Relaxed crystal structures

Gd2MgGe2H (P4/mbm), relaxed in r2SCAN:
{"group": "P4/mbm", "cell": {"a": 7.189, "c": 4.35}, "sites": [["Gd", "4g", 0.1735, 0.6735, 0], ["Ge", "4h", 0.3745, 0.8745, 0.5], ["Mg", "2b", 0, 0, 0.5], ["H", "2a", 0, 0, 0]]}

Gd2CdGe2 (P4/mbm), relaxed in r2SCAN:
{"group": "P4/mbm", "cell": {"a": 7.336, "c": 4.257}, "sites": [["Gd", "4g", 0.1787, 0.6787, 0], ["Ge", "4h", 0.3796, 0.8796, 0.5], ["Cd", "2b", 0, 0, 0.5]]}

Gd2AlGe2H (P4/mbm), relaxed in r2SCAN:
{"group": "P4/mbm", "cell": {"a": 7, "c": 4.43}, "sites": [["Gd", "4g", 0.1756, 0.6756, 0], ["Ge", "4h", 0.3693, 0.8693, 0.5], ["Al", "2b", 0, 0, 0.5], ["H", "2a", 0, 0, 0]]}

Gd2MgGa2 (P4/mbm), relaxed in r2SCAN:
{"group": "P4/mbm", "cell": {"a": 7.467, "c": 4.294}, "sites": [["Gd", "4g", 0.1754, 0.6754, 0], ["Ga", "4h", 0.3781, 0.8781, 0.5], ["Mg", "2b", 0, 0, 0.5]]}

Gd2MgAl2 (P4/mbm), relaxed in r2SCAN:
{"group": "P4/mbm", "cell": {"a": 7.459, "c": 4.517}, "sites": [["Gd", "4g", 0.1707, 0.6707, 0], ["Al", "4h", 0.3743, 0.8743, 0.5], ["Mg", "2b", 0, 0, 0.5]]}

Gd2Cu2InH2 (P4/mbm), relaxed in r2SCAN:
{"group": "P4/mbm", "cell": {"a": 7.552, "c": 3.894}, "sites": [["Gd", "4g", 0.171, 0.671, 0], ["Cu", "4h", 0.3789, 0.8789, 0.5], ["In", "2b", 0, 0, 0.5], ["H", "4g", 0.3791, 0.8791, 0]]}

Gd2MgSn2 (P4/mbm), relaxed in r2SCAN:
{"group": "P4/mbm", "cell": {"a": 7.709, "c": 4.552}, "sites": [["Gd", "4g", 0.1746, 0.6746, 0], ["Sn", "4h", 0.3695, 0.8695, 0.5], ["Mg", "2b", 0, 0, 0.5]]}

Gd2MgPb2 (P4/mbm), relaxed in r2SCAN:
{"group": "P4/mbm", "cell": {"a": 7.824, "c": 4.603}, "sites": [["Gd", "4g", 0.173, 0.673, 0], ["Pb", "4h", 0.365, 0.865, 0.5], ["Mg", "2b", 0, 0, 0.5]]}

Gd2ZnSi2 (P4/mbm), relaxed in r2SCAN:
{"group": "P4/mbm", "cell": {"a": 6.93, "c": 4.334}, "sites": [["Gd", "4g", 0.1778, 0.6778, 0], ["Si", "4h", 0.3795, 0.8795, 0.5], ["Zn", "2b", 0, 0, 0.5]]}

Gd2ZnSi2H (P4/mbm), relaxed in r2SCAN:
{"group": "P4/mbm", "cell": {"a": 6.88, "c": 4.36}, "sites": [["Gd", "4g", 0.1761, 0.6761, 0], ["Si", "4h", 0.3777, 0.8777, 0.5], ["Zn", "2b", 0, 0, 0.5], ["H", "2a", 0, 0, 0]]}
